Relaxed point defects in In7AsP6 (Cmc21)

Each is one defect in a periodic cell, named by the atoms that it adds and removes. Nearby atoms may have rearranged, and its site needn't be the most stable one. Unless it was free, the lattice is the bulk crystal's, which may come from another functional.

One interstitial H atom (As4HIn28P24, charge +1), loosely relaxed in r2SCAN+rVV10:
57
Lattice="0 7.2241 -6.856 0 -7.2241 -6.856 -14.6042 3.6121 0" pbc="T T T"
As -0.02 2.295 -11.183
P -12.474 2.417 -11.167
P -8.322 2.434 -11.157
P -2.149 -1.235 -11.125
P -4.213 2.414 -11.133
In -14.599 1.274 -10.35
In -4.217 -2.437 -10.264
In -2.203 1.133 -10.258
In -10.382 1.23 -10.308
In -6.279 1.2 -10.272
In -12.427 4.801 -10.272
In -8.338 4.817 -10.276
P -10.358 1.202 -7.754
P -12.47 -2.39 -7.711
P -8.34 -2.408 -7.723
P -4.217 -2.423 -7.711
As -14.591 1.239 -7.715
P -6.247 1.198 -7.717
P -2.127 1.199 -7.712
P -12.462 4.843 -7.737
P -8.339 4.813 -7.72
P -4.212 4.809 -7.717
P -10.372 8.424 -7.708
As -0.008 4.828 -7.631
In -0.013 -4.866 -6.955
In -12.405 2.439 -6.954
In -8.301 -4.8 -6.853
In -10.393 -1.18 -6.86
In -6.277 -1.196 -6.854
In -2.167 -1.197 -6.871
In -8.305 2.415 -6.856
In -14.6 5.917 -6.885
In -12.402 9.674 -6.864
In -4.202 -4.808 -6.829
In -4.191 2.416 -6.844
In -10.392 6.027 -6.844
In -6.277 6.024 -6.846
In -2.191 6.045 -6.807
P -12.192 2.582 -4.394
P -10.397 -1.199 -4.305
P -6.302 -1.175 -4.298
P -2.226 -1.172 -4.311
P -8.317 2.43 -4.296
P -4.2 2.406 -4.292
As -0.01 2.381 -4.27
P -6.253 6.03 -4.29
P -10.355 6.066 -4.298
H -13.414 2.028 -4.015
In -4.283 -2.413 -3.415
In -10.315 1.155 -3.386
In -6.262 1.214 -3.416
In -2.169 1.197 -3.376
In -8.314 4.824 -3.419
In -12.412 4.925 -3.388
In -0.521 -2.655 -3.276
P -6.251 1.196 -0.86
P -2.138 1.198 -0.842

One interstitial H atom (As4HIn28P24, charge -1), relaxed in r2SCAN+rVV10:
57
Lattice="0 7.2241 -6.856 0 -7.2241 -6.856 -14.6042 3.6121 0" pbc="T T T"
P -2.176 -1.185 -11.158
P -8.374 2.407 -11.124
P -4.236 2.428 -11.148
As -0.018 2.41 -11.123
P -12.557 2.391 -11.048
In -4.228 -2.397 -10.27
In -0.087 -2.365 -10.321
In -6.3 1.215 -10.274
In -2.182 1.199 -10.276
In -8.378 4.815 -10.287
In -10.453 1.214 -10.22
In -12.465 4.792 -10.236
P -8.307 -2.399 -7.77
P -12.598 -2.334 -7.807
P -10.378 8.37 -7.778
P -4.2 -2.393 -7.706
As -0.041 -2.365 -7.703
P -10.403 1.11 -7.669
P -6.256 1.212 -7.712
P -2.141 1.237 -7.722
P -12.507 4.809 -7.692
P -8.344 4.796 -7.72
P -4.196 4.833 -7.714
As -14.428 8.572 -7.647
In -0.021 2.446 -6.965
In -4.233 -4.803 -6.852
In -0.071 -4.843 -6.894
In -6.275 -1.186 -6.853
In -12.441 2.399 -6.866
In -8.361 2.387 -6.87
In -10.422 6.011 -6.868
In -6.277 6.045 -6.869
In -2.089 6.011 -6.868
In -8.421 -4.769 -6.832
In -10.452 -1.408 -6.8
In -2.159 -1.143 -6.811
In -4.205 2.441 -6.839
In -12.085 9.892 -6.671
H -10.52 -3.57 -6.048
P -10.437 -1.175 -4.264
P -6.298 -1.187 -4.287
P -2.151 -1.191 -4.262
P -12.518 2.431 -4.316
P -8.374 2.433 -4.308
P -4.248 2.424 -4.277
As -0.07 2.4 -4.336
P -6.281 6.045 -4.309
P -10.43 6.053 -4.31
In -10.454 1.227 -3.455
In -12.504 4.83 -3.481
In -8.359 4.838 -3.464
In -4.226 -2.403 -3.417
In -0.016 -2.322 -3.405
In -6.322 1.217 -3.406
In -2.192 1.201 -3.397
P -6.308 1.228 -0.848
P -2.172 1.204 -0.848

One interstitial H atom (As8HIn56P48, atomic moments summing to 0.5 μB), relaxed in r2SCAN+rVV10:
113
Lattice="0 14.4483 0 -14.6042 3.6121 0 0 7.2241 13.712" pbc="T T T"
In -8.33 2.425 0.001
In -4.201 2.416 0.015
In -6.281 6.029 0.006
In -2.178 6.042 0.022
In -8.309 9.636 0.006
In -4.182 9.642 0.018
In -6.284 13.249 0.01
In -10.406 13.275 0.009
In -2.164 13.263 0.007
In -12.45 16.88 0.011
P -11.946 9.926 2.366
As -14.585 13.198 2.545
As -0.061 2.309 2.555
P -4.218 2.402 2.571
P -10.445 6.031 2.557
P -6.316 6.034 2.562
P -2.289 6.041 2.561
P -8.236 9.644 2.561
P -4.16 9.636 2.573
P -2.142 13.198 2.555
P -10.324 13.34 2.561
P -6.25 13.255 2.57
P -12.479 16.868 2.565
P -8.329 16.9 2.561
H -13.24 9.255 2.782
In -8.368 4.838 3.427
In -0.297 4.758 3.422
In -10.256 8.401 3.445
In -6.203 8.421 3.44
In -8.311 12.042 3.427
In -4.199 12.018 3.446
In -12.37 12.166 3.447
In -2.198 15.571 3.444
In -14.603 15.702 3.355
In -10.387 15.711 3.442
In -6.286 15.652 3.433
In -4.292 4.791 3.451
In -2.132 8.406 3.463
In -12.485 19.254 3.455
P -4.226 4.807 6.006
As -0.044 4.821 6.026
P -10.389 8.425 5.986
P -6.254 8.416 5.999
P -2.126 8.421 6.01
P -12.486 12.044 5.981
P -8.35 12.033 5.987
P -4.216 12.031 6.003
As -0.006 12.064 5.981
P -6.266 15.643 5.993
P -2.147 15.634 5.993
P -10.401 15.655 6
P -12.486 19.266 6.002
P -8.357 19.264 5.985
In -12.464 9.645 6.826
In -0.005 9.582 6.807
In -0.024 16.779 6.802
In -6.292 6.021 6.872
In -2.184 6.039 6.898
In -8.322 9.639 6.862
In -4.194 9.638 6.873
In -6.287 13.246 6.863
In -10.416 13.251 6.854
In -2.164 13.255 6.883
In -12.458 16.877 6.876
In -8.329 16.866 6.854
In -4.202 16.861 6.87
In -10.418 20.481 6.859
P -2.145 6.027 9.443
P -12.485 9.636 9.386
P -8.344 9.638 9.422
P -4.218 9.634 9.429
As -0.005 9.624 9.432
P -10.397 13.236 9.407
P -6.261 13.25 9.424
P -2.125 13.236 9.436
As -0.019 16.828 9.417
P -12.474 16.863 9.43
P -8.33 16.869 9.411
P -4.21 16.86 9.425
P -10.385 20.488 9.41
P -6.267 20.469 9.43
In -10.389 15.638 10.248
In -0.004 19.328 10.207
In -10.419 8.435 10.283
In -6.281 8.422 10.294
In -2.164 8.418 10.305
In -12.452 12.021 10.285
In -8.325 12.039 10.288
In -4.196 12.03 10.294
In -6.273 15.65 10.292
In -2.165 15.627 10.304
In -14.596 15.725 10.27
In -12.442 19.273 10.258
In -8.332 19.263 10.296
In -4.201 19.253 10.304
P -12.482 12.039 12.838
P -8.349 12.045 12.848
P -10.34 15.63 12.795
P -12.461 19.321 12.797
As -0.002 19.293 12.835
P -10.394 22.889 12.841
P -6.265 8.423 12.855
P -2.135 8.43 12.853
P -4.216 12.031 12.85
P -6.241 15.649 12.851
P -2.128 15.647 12.852
As -14.578 15.699 12.912
P -8.35 19.259 12.857
P -4.218 19.258 12.858
In 0 16.798 13.632
In -12.358 16.928 13.592
In -0.006 9.568 13.65
In -10.424 13.257 13.709
